Relaxed structures from a DFT study of the Σ37 (610)[001] symmetric tilt grain boundary in CsCl-type RhAl

They can include metastable forms and reference structures, such as a clean host or a free molecule. Learned potentials proposed many of the starting structures, and made any amorphous part.

One form of the boundary (60 Al and 60 Rh atoms), relaxed in r2SCAN:
120
Lattice="2.9785 0 0 0 18.1178 0 0 0 30.1479" pbc="T T T"
Rh 1.489 13.476 0.01
Al 0 2.941 0.074
Rh 1.489 10.528 0.433
Al 0 0 0.648
Rh 1.489 7.59 0.862
Al 0 15.176 1.221
Rh 1.489 4.642 1.285
Al 0 12.254 1.701
Rh 1.489 1.715 1.807
Al 0 9.334 2.13
Rh 1.489 16.898 2.414
Al 0 6.361 2.557
Rh 1.489 13.956 2.946
Al 0 3.419 3.047
Rh 1.489 11.055 3.421
Al 0 0.524 3.577
Rh 1.489 8.134 3.791
Rh 1.489 5.11 4.167
Al 0 15.647 4.173
Al 0 12.74 4.748
Rh 1.489 2.21 4.794
Al 0 9.915 5.158
Rh 1.489 17.451 5.298
Al 0 6.872 5.391
Rh 1.489 14.424 5.968
Al 0 3.82 6.146
Rh 1.489 11.612 6.578
Al 0 1.144 6.677
Rh 1.489 8.626 6.712
Rh 1.489 5.633 6.891
Al 0 16.197 6.876
Rh 1.489 2.785 8.185
Al 0 7.189 8.185
Al 0 10.212 8.185
Al 0 13.302 8.185
Rh 1.489 17.815 8.185
Rh 1.489 5.633 9.479
Al 0 16.197 9.494
Al 0 1.144 9.693
Rh 1.489 8.626 9.658
Rh 1.489 11.612 9.791
Al 0 3.82 10.223
Rh 1.489 14.424 10.401
Al 0 6.872 10.978
Rh 1.489 17.451 11.071
Al 0 9.915 11.211
Rh 1.489 2.21 11.575
Al 0 12.74 11.621
Rh 1.489 5.11 12.203
Al 0 15.647 12.196
Rh 1.489 8.134 12.578
Al 0 0.524 12.792
Rh 1.489 11.055 12.948
Al 0 3.419 13.322
Rh 1.489 13.956 13.423
Al 0 6.361 13.812
Rh 1.489 16.898 13.955
Al 0 9.334 14.24
Rh 1.489 1.715 14.562
Al 0 12.254 14.668
Rh 1.489 4.642 15.084
Al 0 15.176 15.148
Rh 1.489 7.59 15.507
Al 0 0 15.722
Rh 1.489 10.528 15.936
Al 0 2.941 16.295
Rh 1.489 13.476 16.359
Al 0 5.864 16.775
Rh 1.489 16.403 16.881
Al 0 8.784 17.204
Rh 1.489 1.219 17.488
Al 0 11.756 17.631
Rh 1.489 4.162 18.02
Al 0 14.698 18.121
Rh 1.489 7.063 18.495
Al 0 17.594 18.651
Rh 1.489 9.984 18.865
Al 0 2.471 19.247
Rh 1.489 13.008 19.241
Al 0 5.377 19.822
Rh 1.489 15.908 19.868
Al 0 8.202 20.232
Rh 1.489 0.666 20.372
Al 0 11.246 20.465
Rh 1.489 3.694 21.042
Al 0 14.298 21.22
Rh 1.489 6.505 21.652
Rh 1.489 9.492 21.786
Al 0 16.974 21.751
Al 0 1.921 21.95
Rh 1.489 12.485 21.965
Rh 1.489 0.302 23.259
Al 0 4.815 23.259
Al 0 7.906 23.259
Al 0 10.929 23.259
Rh 1.489 15.333 23.259
Al 0 1.921 24.568
Rh 1.489 12.485 24.553
Rh 1.489 9.492 24.732
Al 0 16.974 24.767
Rh 1.489 6.505 24.865
Al 0 14.298 25.297
Rh 1.489 3.694 25.475
Rh 1.489 0.666 26.145
Al 0 11.246 26.052
Al 0 8.202 26.285
Rh 1.489 15.908 26.649
Al 0 5.377 26.695
Al 0 2.471 27.27
Rh 1.489 13.008 27.277
Rh 1.489 9.984 27.652
Al 0 17.594 27.866
Rh 1.489 7.063 28.022
Al 0 14.698 28.396
Rh 1.489 4.162 28.497
Al 0 11.756 28.886
Rh 1.489 1.219 29.029
Al 0 8.784 29.314
Rh 1.489 16.403 29.636
Al 0 5.864 29.742

One form of the boundary (120 Al and 120 Rh atoms), relaxed in r2SCAN:
240
Lattice="5.9571 0 0 0 18.1178 0 0 0 30.1556" pbc="T T T"
Al 2.979 4.53 -0.001
Rh 1.489 12.122 0.234
Rh 4.468 12.122 0.234
Al 0 1.604 0.517
Al 2.979 1.606 0.507
Rh 1.486 9.188 0.703
Rh 4.471 9.188 0.703
Al 0 16.774 1.005
Al 2.979 16.77 1.016
Rh 1.492 6.237 1.187
Rh 4.465 6.237 1.187
Al 0 13.834 1.485
Al 2.979 13.833 1.479
Rh 1.49 3.307 1.73
Rh 4.467 3.307 1.73
Al 0 10.908 1.948
Al 2.979 10.915 1.951
Rh 1.491 0.399 2.244
Rh 4.466 0.399 2.244
Al 0 7.961 2.432
Al 2.979 7.985 2.394
Rh 1.484 15.544 2.673
Rh 4.473 15.544 2.673
Al 0 4.994 2.942
Al 2.979 4.994 2.996
Rh 1.487 12.602 3.187
Rh 4.47 12.602 3.187
Al 0 2.143 3.534
Al 2.979 2.11 3.51
Rh 1.492 9.721 3.668
Rh 4.465 9.721 3.668
Al 0 17.331 3.919
Rh 1.513 6.764 4.032
Rh 4.444 6.764 4.032
Al 2.979 17.307 3.955
Al 2.979 14.263 4.4
Al 0 14.258 4.5
Rh 1.523 3.796 4.775
Rh 4.434 3.796 4.775
Al 0 11.391 4.989
Al 2.979 11.439 5.033
Rh 1.485 0.935 5.263
Rh 4.472 0.935 5.263
Al 0 8.503 5.327
Al 2.979 8.505 5.313
Rh 1.466 16.05 5.484
Rh 4.491 16.05 5.484
Al 0 5.556 5.58
Rh 1.436 13.039 6.301
Rh 4.521 13.039 6.301
Al 2.979 5.165 6.584
Rh 1.494 10.167 6.738
Rh 4.463 10.167 6.738
Al 2.979 2.55 6.77
Al 0 2.744 6.795
Rh 1.504 7.177 6.804
Rh 4.453 7.177 6.804
Al 0 17.703 6.832
Al 2.979 17.706 6.834
Al 2.979 14.794 6.958
Al 0 5.735 8.113
Al 0 8.647 8.236
Al 2.979 8.644 8.239
Rh 1.484 1.108 8.333
Rh 4.473 1.108 8.333
Al 0 11.609 8.301
Al 2.979 11.803 8.276
Rh 1.475 16.236 8.267
Rh 4.482 16.236 8.267
Al 0 14.224 8.487
Rh 1.542 3.98 8.77
Rh 4.415 3.98 8.77
Al 2.979 14.615 9.491
Rh 1.512 6.991 9.587
Rh 4.445 6.991 9.587
Al 2.979 17.562 9.743
Rh 1.493 9.994 9.808
Rh 4.464 9.994 9.808
Al 0 17.564 9.758
Al 0 2.38 10.037
Al 2.979 2.332 10.082
Rh 1.455 12.855 10.296
Rh 4.502 12.855 10.296
Al 2.979 5.199 10.571
Al 0 5.204 10.671
Rh 1.465 15.823 11.039
Rh 4.492 15.823 11.039
Al 0 8.248 11.116
Al 2.979 8.273 11.152
Rh 1.487 0.662 11.402
Rh 4.47 0.662 11.402
Al 2.979 11.202 11.536
Al 0 11.169 11.56
Rh 1.491 3.544 11.884
Rh 4.466 3.544 11.884
Al 0 14.053 12.075
Al 2.979 14.053 12.129
Rh 1.494 6.485 12.398
Rh 4.463 6.485 12.398
Al 2.979 17.019 12.639
Al 0 17.044 12.677
Rh 1.488 9.458 12.827
Rh 4.469 9.458 12.827
Al 2.979 1.85 13.123
Al 0 1.856 13.12
Rh 1.488 12.365 13.341
Rh 4.469 12.365 13.341
Al 0 4.774 13.592
Al 2.979 4.775 13.586
Rh 1.486 15.296 13.884
Rh 4.471 15.296 13.884
Al 0 7.711 14.054
Al 2.979 7.715 14.066
Rh 1.493 0.13 14.368
Rh 4.465 0.13 14.368
Al 0 10.665 14.564
Al 2.979 10.663 14.554
Rh 1.49 3.063 14.836
Rh 4.467 3.063 14.836
Al 0 13.589 15.071
Al 2.979 13.588 15.077
Rh 1.489 5.996 15.312
Rh 4.468 5.996 15.312
Al 0 16.514 15.595
Al 2.979 16.512 15.584
Rh 1.486 8.929 15.781
Rh 4.471 8.929 15.781
Al 0 1.344 16.083
Al 2.979 1.347 16.094
Rh 1.492 11.881 16.265
Rh 4.465 11.881 16.265
Al 0 4.284 16.563
Al 2.979 4.285 16.557
Rh 1.49 14.811 16.808
Rh 4.467 14.811 16.808
Al 0 7.209 17.026
Al 2.979 7.203 17.029
Rh 1.491 17.719 17.322
Rh 4.466 17.719 17.322
Al 2.979 10.133 17.471
Al 0 10.157 17.51
Rh 1.484 2.574 17.751
Rh 4.473 2.574 17.751
Al 0 13.124 18.02
Al 2.979 13.124 18.073
Rh 1.487 5.515 18.265
Rh 4.47 5.515 18.265
Al 0 15.975 18.612
Al 2.979 16.007 18.588
Rh 1.492 8.397 18.746
Rh 4.465 8.397 18.746
Al 0 0.786 18.997
Al 2.979 0.811 19.033
Rh 1.513 11.354 19.109
Rh 4.444 11.354 19.109
Al 2.979 3.855 19.478
Al 0 3.859 19.578
Rh 1.523 14.321 19.852
Rh 4.434 14.321 19.852
Al 0 6.727 20.067
Al 2.979 6.679 20.111
Rh 1.485 17.182 20.341
Rh 4.472 17.182 20.341
Al 0 9.614 20.405
Al 2.979 9.613 20.391
Rh 1.466 2.068 20.561
Rh 4.491 2.068 20.561
Al 0 12.562 20.657
Rh 1.436 5.079 21.379
Rh 4.521 5.079 21.379
Al 2.979 12.953 21.662
Rh 1.494 7.951 21.816
Rh 4.463 7.951 21.816
Al 2.979 15.568 21.848
Al 0 0.415 21.91
Al 2.979 0.412 21.912
Rh 1.504 10.941 21.881
Rh 4.453 10.941 21.881
Al 0 15.374 21.873
Al 2.979 3.324 22.035
Al 0 12.383 23.191
Rh 1.475 1.882 23.345
Rh 4.482 1.882 23.345
Al 0 9.471 23.314
Al 2.979 9.473 23.316
Al 2.979 6.315 23.353
Al 0 6.509 23.378
Rh 1.484 17.01 23.411
Rh 4.473 17.01 23.411
Al 0 3.894 23.565
Rh 1.542 14.137 23.847
Rh 4.415 14.137 23.847
Al 2.979 3.503 24.569
Rh 1.512 11.127 24.665
Rh 4.445 11.127 24.665
Al 0 0.554 24.835
Al 2.979 0.556 24.821
Rh 1.493 8.123 24.886
Rh 4.464 8.123 24.886
Al 0 15.738 25.115
Al 2.979 15.786 25.16
Rh 1.455 5.262 25.374
Rh 4.502 5.262 25.374
Al 2.979 12.918 25.648
Al 0 12.914 25.748
Rh 1.465 2.295 26.117
Rh 4.492 2.295 26.117
Al 2.979 9.845 26.229
Al 0 9.87 26.194
Rh 1.487 17.456 26.48
Rh 4.47 17.456 26.48
Al 0 6.949 26.638
Al 2.979 6.916 26.614
Rh 1.491 14.574 26.962
Rh 4.466 14.574 26.962
Al 0 4.065 27.153
Al 2.979 4.065 27.207
Rh 1.494 11.633 27.476
Rh 4.463 11.633 27.476
Al 2.979 1.098 27.717
Al 0 1.074 27.755
Rh 1.488 8.66 27.905
Rh 4.469 8.66 27.905
Al 0 16.262 28.198
Al 2.979 16.268 28.2
Rh 1.488 5.752 28.419
Rh 4.469 5.752 28.419
Al 0 13.343 28.67
Al 2.979 13.343 28.663
Rh 1.486 2.822 28.961
Rh 4.471 2.822 28.961
Al 0 10.406 29.132
Al 2.979 10.403 29.144
Rh 1.493 17.988 29.445
Rh 4.465 17.988 29.445
Al 0 7.453 29.642
Al 2.979 7.455 29.632
Rh 1.49 15.055 29.914
Rh 4.467 15.055 29.914
Al 0 4.529 30.149

One form of the boundary (120 Al and 120 Rh atoms), relaxed in r2SCAN:
240
Lattice="5.9571 0 0 2.9785 18.1178 0 0 0 30.2802" pbc="T T T"
Rh 4.468 13.588 0.004
Rh 7.446 13.589 0.004
Al 2.979 3.068 0.235
Al 5.956 3.068 0.235
Rh 7.446 10.65 0.482
Rh 4.468 10.651 0.482
Al 2.981 0.133 0.731
Al 5.955 0.133 0.731
Rh 1.489 7.72 1.006
Rh 4.468 7.72 1.013
Al 2.977 15.295 1.243
Al 5.958 15.295 1.243
Rh 1.489 4.77 1.459
Rh 4.468 4.775 1.475
Al 2.979 12.367 1.735
Al 5.957 12.367 1.735
Rh 1.489 1.85 1.951
Rh 4.468 1.855 1.95
Al 2.976 9.458 2.233
Al 5.96 9.458 2.233
Rh 4.468 17.046 2.453
Rh 7.446 17.049 2.452
Al 2.981 6.488 2.734
Al 5.955 6.488 2.734
Rh 4.468 14.057 2.928
Rh 7.446 14.061 2.884
Al 2.977 3.552 3.233
Al 5.959 3.552 3.233
Rh 4.468 11.153 3.477
Rh 7.446 11.167 3.468
Al 2.977 0.681 3.702
Al 5.959 0.681 3.702
Rh 1.489 8.272 3.934
Rh 4.468 8.259 3.939
Al 2.998 15.798 4.132
Al 5.938 15.798 4.132
Rh 1.489 5.245 4.331
Rh 4.468 5.231 4.456
Al 2.982 12.817 4.812
Al 5.954 12.817 4.812
Rh 1.489 2.362 4.998
Rh 4.468 2.374 4.99
Al 2.962 10.087 5.305
Al 5.973 10.087 5.305
Rh 4.468 17.583 5.367
Rh 7.446 17.601 5.36
Al 3.017 6.99 5.543
Al 5.918 6.99 5.543
Rh 7.446 14.604 5.642
Rh 4.468 14.58 5.821
Al 3.06 3.963 6.453
Al 5.876 3.963 6.453
Al 2.984 1.167 6.803
Al 5.952 1.167 6.803
Rh 1.489 8.718 6.846
Rh 4.468 8.733 6.835
Rh 4.468 11.774 6.776
Rh 7.446 11.792 6.822
Al 3.014 16.26 6.897
Al 5.922 16.26 6.897
Rh 1.489 5.756 6.977
Rh 7.446 14.811 8.175
Rh 1.489 2.763 8.293
Al 3.019 7.201 8.252
Al 5.917 7.201 8.252
Al 2.973 10.225 8.345
Al 5.963 10.225 8.345
Rh 4.468 17.799 8.308
Rh 7.446 17.771 8.305
Rh 4.468 2.694 8.382
Al 3.065 13.02 8.689
Al 5.871 13.02 8.689
Rh 4.468 5.514 9.325
Rh 1.489 5.55 9.507
Al 3.018 16.049 9.606
Al 5.918 16.049 9.606
Al 2.974 1.029 9.842
Al 5.962 1.029 9.842
Rh 1.489 8.538 9.784
Rh 4.468 8.526 9.785
Rh 7.446 11.438 10.145
Rh 4.468 11.417 10.158
Al 2.973 3.757 10.334
Al 5.962 3.757 10.334
Rh 4.468 14.283 10.688
Rh 7.446 14.308 10.82
Al 2.999 6.738 11.017
Al 5.937 6.738 11.017
Rh 4.468 17.317 11.206
Rh 7.446 17.333 11.216
Al 2.969 9.741 11.445
Al 5.967 9.741 11.445
Rh 1.489 2.095 11.681
Rh 4.468 2.108 11.672
Al 2.977 12.611 11.914
Al 5.958 12.611 11.914
Rh 4.468 5.002 12.222
Rh 1.489 4.998 12.263
Al 2.98 15.548 12.414
Al 5.955 15.548 12.414
Rh 1.489 7.988 12.696
Rh 4.468 7.989 12.696
Al 2.981 0.399 12.915
Al 5.955 0.399 12.915
Rh 4.468 10.91 13.198
Rh 7.446 10.912 13.197
Al 2.977 3.307 13.413
Al 5.958 3.307 13.413
Rh 4.468 13.832 13.671
Rh 7.446 13.83 13.69
Al 2.977 6.236 13.905
Al 5.958 6.236 13.905
Rh 4.468 16.776 14.133
Rh 7.446 16.781 14.144
Al 2.976 9.192 14.417
Al 5.959 9.192 14.417
Rh 1.489 1.588 14.668
Rh 4.468 1.594 14.666
Al 2.979 12.127 14.912
Al 5.956 12.127 14.912
Rh 1.489 4.529 15.144
Rh 4.468 4.53 15.144
Al 2.979 15.05 15.375
Al 5.956 15.05 15.375
Rh 1.489 7.468 15.623
Rh 4.468 7.467 15.622
Al 2.981 17.984 15.871
Al 5.955 17.984 15.871
Rh 7.446 10.398 16.146
Rh 4.468 10.398 16.153
Al 2.977 2.823 16.384
Al 5.958 2.823 16.384
Rh 4.468 13.343 16.615
Rh 7.446 13.348 16.599
Al 2.979 5.751 16.875
Al 5.957 5.751 16.875
Rh 4.468 16.262 17.09
Rh 7.446 16.268 17.091
Al 2.976 8.66 17.373
Al 5.96 8.66 17.373
Rh 1.489 1.069 17.592
Rh 4.468 1.072 17.593
Al 2.981 11.629 17.874
Al 5.955 11.629 17.874
Rh 1.489 4.057 18.024
Rh 4.468 4.061 18.068
Al 2.977 14.565 18.373
Al 5.959 14.565 18.373
Rh 1.489 6.951 18.608
Rh 4.468 6.965 18.617
Al 2.977 17.437 18.842
Al 5.959 17.437 18.842
Rh 7.446 9.846 19.074
Rh 4.468 9.859 19.079
Al 2.998 2.32 19.272
Al 5.938 2.32 19.272
Rh 7.446 12.873 19.471
Rh 4.468 12.887 19.596
Al 2.982 5.3 19.952
Al 5.954 5.3 19.952
Rh 4.468 15.744 20.13
Rh 7.446 15.755 20.138
Al 2.962 8.031 20.445
Al 5.973 8.031 20.445
Rh 1.489 0.517 20.5
Rh 4.468 0.535 20.507
Al 3.017 11.128 20.683
Al 5.918 11.128 20.683
Rh 1.489 3.513 20.782
Rh 4.468 3.537 20.961
Al 3.06 14.155 21.593
Al 5.876 14.155 21.593
Rh 4.468 6.344 21.916
Al 2.984 16.951 21.943
Al 5.952 16.951 21.943
Al 3.014 1.858 22.037
Al 5.922 1.858 22.037
Rh 1.489 6.326 21.962
Rh 4.468 9.384 21.976
Rh 7.446 9.4 21.987
Rh 7.446 12.362 22.117
Rh 1.489 3.307 23.315
Rh 1.489 0.346 23.445
Rh 4.468 0.319 23.448
Al 3.019 10.917 23.392
Al 5.917 10.917 23.392
Rh 7.446 15.355 23.433
Al 2.973 7.893 23.485
Al 5.963 7.893 23.485
Rh 4.468 15.424 23.522
Al 3.065 5.098 23.829
Al 5.871 5.098 23.829
Rh 4.468 12.604 24.465
Rh 7.446 12.567 24.647
Al 3.018 2.069 24.746
Al 5.918 2.069 24.746
Rh 4.468 9.592 24.925
Rh 7.446 9.58 24.925
Al 2.974 17.089 24.982
Al 5.962 17.089 24.982
Rh 1.489 6.68 25.285
Rh 4.468 6.7 25.298
Al 2.973 14.361 25.474
Al 5.962 14.361 25.474
Rh 4.468 3.834 25.828
Rh 1.489 3.81 25.96
Al 2.999 11.379 26.157
Al 5.937 11.379 26.157
Rh 4.468 0.8 26.346
Rh 1.489 0.785 26.356
Al 2.969 8.377 26.585
Al 5.967 8.377 26.585
Rh 4.468 16.01 26.812
Rh 7.446 16.022 26.821
Al 2.977 5.507 27.054
Al 5.958 5.507 27.054
Rh 4.468 13.116 27.362
Rh 7.446 13.12 27.403
Al 2.98 2.57 27.554
Al 5.955 2.57 27.554
Rh 4.468 10.129 27.836
Rh 7.446 10.13 27.836
Al 2.981 17.719 28.055
Al 5.955 17.719 28.055
Rh 1.489 7.205 28.337
Rh 4.468 7.207 28.338
Al 2.977 14.81 28.553
Al 5.958 14.81 28.553
Rh 1.489 4.288 28.83
Rh 4.468 4.286 28.811
Al 2.977 11.882 29.045
Al 5.958 11.882 29.045
Rh 1.489 1.336 29.284
Rh 4.468 1.342 29.273
Al 2.976 8.926 29.557
Al 5.959 8.926 29.557
Rh 4.468 16.523 29.806
Rh 7.446 16.53 29.808
Al 2.979 5.991 30.052
Al 5.956 5.991 30.052

One form of the boundary (62 Al and 62 Rh atoms), relaxed in r2SCAN:
124
Lattice="2.9785 0 0 0 18.1178 0 0 0 31.206" pbc="T T T"
Rh 0 10.782 0.386
Al 1.489 3.144 0.46
Al 1.489 0.298 0.856
Rh 0 7.795 1.128
Al 1.489 15.521 1.191
Al 1.489 12.513 1.578
Rh 0 4.857 1.718
Rh 0 1.991 2.203
Al 1.489 9.528 2.191
Rh 0 17.246 2.55
Rh 0 14.281 2.79
Al 1.489 6.517 2.955
Rh 0 11.241 3.195
Al 1.489 3.661 3.582
Al 1.489 0.891 4.007
Rh 0 8.32 4.014
Al 1.489 16.045 4.15
Al 1.489 13.018 4.359
Rh 0 5.37 4.811
Al 1.489 9.969 5.211
Rh 0 2.565 5.475
Rh 0 17.698 5.602
Rh 0 14.747 5.667
Al 1.489 7.163 5.766
Rh 0 11.794 5.844
Al 1.489 1.183 7.123
Al 1.489 4.204 7.123
Rh 0 8.804 7.123
Al 1.489 13.324 7.123
Al 1.489 16.267 7.123
Rh 0 11.794 8.402
Al 1.489 7.163 8.48
Rh 0 14.747 8.579
Rh 0 17.698 8.645
Rh 0 2.565 8.771
Al 1.489 9.969 9.035
Rh 0 5.37 9.435
Al 1.489 13.018 9.887
Al 1.489 16.045 10.096
Al 1.489 0.891 10.239
Rh 0 8.32 10.232
Al 1.489 3.661 10.664
Rh 0 11.241 11.052
Al 1.489 6.517 11.291
Rh 0 14.281 11.456
Rh 0 17.246 11.696
Rh 0 1.991 12.043
Al 1.489 9.528 12.055
Rh 0 4.857 12.528
Al 1.489 12.513 12.668
Rh 0 7.795 13.118
Al 1.489 15.521 13.056
Al 1.489 0.298 13.39
Al 1.489 3.144 13.786
Rh 0 10.782 13.86
Al 1.489 6.07 14.274
Rh 0 13.76 14.35
Rh 0 16.683 14.723
Al 1.489 9.059 14.925
Rh 0 1.435 15.127
Rh 0 4.358 15.499
Al 1.489 12.048 15.575
Rh 0 7.336 15.989
Al 1.489 14.974 16.063
Al 1.489 17.82 16.459
Rh 0 10.323 16.731
Al 1.489 2.596 16.794
Al 1.489 5.604 17.181
Rh 0 13.261 17.321
Al 1.489 8.59 17.794
Rh 0 16.127 17.806
Rh 0 0.872 18.153
Rh 0 3.837 18.393
Al 1.489 11.601 18.558
Rh 0 6.877 18.798
Al 1.489 14.456 19.185
Rh 0 9.798 19.617
Al 1.489 17.226 19.61
Al 1.489 2.073 19.753
Al 1.489 5.1 19.962
Rh 0 12.748 20.414
Al 1.489 8.149 20.814
Rh 0 15.553 21.078
Rh 0 0.42 21.205
Rh 0 3.371 21.27
Rh 0 6.324 21.447
Al 1.489 10.955 21.369
Al 1.489 1.851 22.726
Al 1.489 4.794 22.726
Rh 0 9.314 22.726
Al 1.489 13.914 22.726
Al 1.489 16.935 22.726
Rh 0 6.324 24.005
Al 1.489 10.955 24.083
Rh 0 0.42 24.248
Rh 0 3.371 24.182
Rh 0 15.553 24.374
Al 1.489 8.149 24.638
Rh 0 12.748 25.038
Al 1.489 5.1 25.49
Al 1.489 2.073 25.699
Rh 0 9.798 25.835
Al 1.489 17.226 25.842
Al 1.489 14.456 26.267
Rh 0 6.877 26.655
Al 1.489 11.601 26.894
Rh 0 3.837 27.059
Rh 0 0.872 27.299
Rh 0 16.127 27.646
Al 1.489 8.59 27.658
Rh 0 13.261 28.131
Al 1.489 5.604 28.271
Al 1.489 2.596 28.659
Rh 0 10.323 28.721
Al 1.489 17.82 28.993
Al 1.489 14.974 29.389
Rh 0 7.336 29.463
Al 1.489 12.048 29.877
Rh 0 4.358 29.953
Rh 0 1.435 30.326
Al 1.489 9.059 30.528
Rh 0 16.683 30.73
Rh 0 13.76 31.102
Al 1.489 6.07 31.178

One form of the boundary (60 Al and 60 Rh atoms), relaxed in r2SCAN:
120
Lattice="2.9785 0 0 0 18.1178 0 0 0 30.1882" pbc="T T T"
Al 0 3.162 0.152
Rh 1.489 13.723 0.24
Rh 1.489 10.816 0.667
Al 0 0.188 0.822
Rh 1.489 7.882 0.967
Rh 1.489 4.894 1.326
Al 0 15.399 1.503
Rh 1.489 1.911 1.885
Al 0 12.564 2.023
Al 0 9.677 2.346
Al 0 6.679 2.558
Rh 1.489 17.095 2.612
Al 0 3.603 2.997
Rh 1.489 14.237 3.323
Rh 1.489 11.364 3.742
Al 0 0.629 3.758
Rh 1.489 8.399 3.909
Rh 1.489 5.409 4.104
Rh 1.489 2.398 4.776
Al 0 15.863 4.764
Al 0 13.143 5.287
Al 0 7.11 5.433
Al 0 10.111 5.366
Rh 1.489 17.73 5.526
Al 0 4.123 5.619
Al 0 1.335 6.879
Rh 1.489 5.707 6.879
Rh 1.489 8.67 6.879
Rh 1.489 11.67 6.879
Rh 1.489 14.743 6.879
Al 0 4.123 8.14
Rh 1.489 17.73 8.233
Al 0 7.11 8.325
Al 0 10.111 8.392
Al 0 13.143 8.471
Rh 1.489 2.398 8.983
Al 0 15.863 8.995
Rh 1.489 5.409 9.655
Rh 1.489 8.399 9.849
Al 0 0.629 10
Rh 1.489 11.364 10.017
Rh 1.489 14.237 10.436
Al 0 3.603 10.761
Rh 1.489 17.095 11.147
Al 0 6.679 11.2
Al 0 9.677 11.413
Al 0 12.564 11.736
Rh 1.489 1.911 11.873
Al 0 15.399 12.256
Rh 1.489 4.894 12.432
Rh 1.489 7.882 12.792
Al 0 0.188 12.936
Rh 1.489 10.816 13.091
Rh 1.489 13.723 13.519
Al 0 3.162 13.607
Al 0 6.118 14.086
Rh 1.489 16.647 14.088
Al 0 9.059 14.426
Rh 1.489 1.47 14.764
Al 0 12 14.767
Al 0 14.956 15.246
Rh 1.489 4.395 15.334
Rh 1.489 7.302 15.761
Al 0 17.93 15.916
Rh 1.489 10.236 16.061
Rh 1.489 13.224 16.42
Al 0 2.719 16.597
Rh 1.489 16.206 16.979
Al 0 5.554 17.117
Al 0 8.44 17.44
Rh 1.489 1.022 17.706
Al 0 11.439 17.653
Al 0 14.515 18.092
Rh 1.489 3.881 18.417
Rh 1.489 6.753 18.836
Al 0 17.489 18.852
Rh 1.489 9.719 19.003
Rh 1.489 12.709 19.198
Al 0 2.255 19.858
Rh 1.489 15.72 19.87
Al 0 4.975 20.381
Al 0 8.007 20.46
Al 0 11.008 20.527
Rh 1.489 0.387 20.62
Al 0 13.995 20.713
Rh 1.489 3.374 21.973
Rh 1.489 6.448 21.973
Rh 1.489 9.448 21.973
Rh 1.489 12.411 21.973
Al 0 16.783 21.973
Al 0 13.995 23.234
Rh 1.489 0.387 23.327
Al 0 11.008 23.42
Al 0 8.007 23.486
Al 0 4.975 23.565
Al 0 2.255 24.089
Rh 1.489 15.72 24.077
Rh 1.489 12.709 24.749
Rh 1.489 9.719 24.943
Rh 1.489 6.753 25.111
Al 0 17.489 25.095
Rh 1.489 3.881 25.53
Al 0 14.515 25.855
Rh 1.489 1.022 26.241
Al 0 11.439 26.294
Al 0 8.44 26.507
Al 0 5.554 26.83
Rh 1.489 16.206 26.967
Al 0 2.719 27.35
Rh 1.489 13.224 27.527
Rh 1.489 10.236 27.886
Al 0 17.93 28.031
Rh 1.489 7.302 28.185
Rh 1.489 4.395 28.613
Al 0 14.956 28.701
Rh 1.489 1.47 29.183
Al 0 12 29.18
Al 0 9.059 29.52
Al 0 6.118 29.861
Rh 1.489 16.647 29.858

The cleaved cell (60 Al and 60 Rh atoms, net moment 0.3 μB), relaxed in r2SCAN with forces of up to 0.11 eV/Å left:
120
Lattice="2.9785 0 0 0 18.1178 0 0 0 43.1479" pbc="T T F"
Al 0 10.278 6.668
Rh 1.49 5.694 7.354
Al 0 15.984 7.544
Rh 1.49 8.613 7.719
Al 0 1.002 8.039
Rh 1.49 11.526 8.197
Al 0 4.032 8.332
Rh 1.49 14.453 8.677
Al 0 6.905 8.878
Rh 1.49 17.424 9.045
Al 0 9.814 9.368
Rh 1.49 2.261 9.565
Al 0 12.724 9.82
Rh 1.49 5.143 10.176
Al 0 15.639 10.334
Rh 1.49 8.078 10.658
Al 0 0.524 10.85
Rh 1.49 11.013 11.132
Al 0 3.453 11.358
Rh 1.49 13.95 11.581
Al 0 6.369 11.855
Rh 1.49 16.913 12.019
Al 0 9.297 12.339
Rh 1.49 1.732 12.577
Al 0 12.23 12.802
Rh 1.49 4.651 13.102
Al 0 15.185 13.262
Rh 1.49 7.571 13.596
Al 0 0.02 13.785
Rh 1.49 10.508 14.055
Al 0 2.951 14.335
Rh 1.49 13.477 14.471
Al 0 5.862 14.839
Rh 1.49 16.421 14.959
Al 0 8.771 15.3
Rh 1.49 1.234 15.535
Al 0 11.751 15.736
Rh 1.49 4.164 16.065
Al 0 14.711 16.214
Rh 1.49 7.054 16.58
Al 0 17.61 16.722
Rh 1.49 9.98 16.963
Al 0 2.481 17.306
Rh 1.49 13.018 17.335
Al 0 5.378 17.888
Rh 1.49 15.926 17.949
Al 0 8.203 18.314
Rh 1.49 0.681 18.437
Al 0 11.251 18.553
Rh 1.49 3.699 19.105
Al 0 14.309 19.299
Rh 1.49 6.505 19.731
Al 0 16.984 19.829
Rh 1.49 9.495 19.871
Al 0 1.931 20.018
Rh 1.49 12.494 20.051
Rh 1.49 0.317 21.332
Al 0 4.825 21.33
Al 0 7.909 21.336
Al 0 10.935 21.34
Rh 1.49 15.344 21.342
Al 0 1.93 22.644
Rh 1.49 12.494 22.632
Rh 1.49 9.496 22.808
Al 0 16.987 22.844
Rh 1.49 6.508 22.94
Al 0 14.309 23.376
Rh 1.49 3.702 23.549
Al 0 11.252 24.128
Rh 1.49 0.682 24.226
Al 0 8.205 24.36
Rh 1.49 15.923 24.725
Al 0 5.379 24.776
Rh 1.49 13.017 25.35
Al 0 2.481 25.353
Rh 1.49 9.984 25.719
Al 0 17.61 25.943
Rh 1.49 7.059 26.089
Al 0 14.711 26.464
Rh 1.49 4.165 26.586
Al 0 11.755 26.951
Rh 1.49 1.236 27.121
Al 0 8.778 27.377
Rh 1.49 16.419 27.703
Al 0 5.862 27.821
Rh 1.49 13.481 28.222
Al 0 2.952 28.321
Rh 1.49 10.516 28.632
Al 0 0.022 28.872
Rh 1.49 7.574 29.07
Al 0 15.19 29.419
Rh 1.49 4.656 29.547
Al 0 12.241 29.889
Rh 1.49 1.732 30.057
Al 0 9.295 30.335
Rh 1.49 16.911 30.614
Al 0 6.37 30.803
Rh 1.49 13.967 31.145
Al 0 3.452 31.291
Rh 1.49 11.01 31.556
Al 0 0.518 31.816
Rh 1.49 8.084 32.008
Al 0 15.693 32.362
Rh 1.49 5.157 32.486
Al 0 12.718 32.835
Rh 1.49 2.229 32.967
Al 0 9.792 33.333
Rh 1.49 17.417 33.503
Al 0 6.881 33.777
Rh 1.49 14.503 34.133
Al 0 3.963 34.272
Rh 1.49 11.516 34.475
Al 0 1.074 34.792
Rh 1.49 8.579 34.954
Al 0 16.248 35.322
Rh 1.49 5.664 35.426
Al 0 13.077 35.59
Rh 1.49 2.776 35.801
Rh 1.49 17.921 36.291
Al 0 7.331 36.48
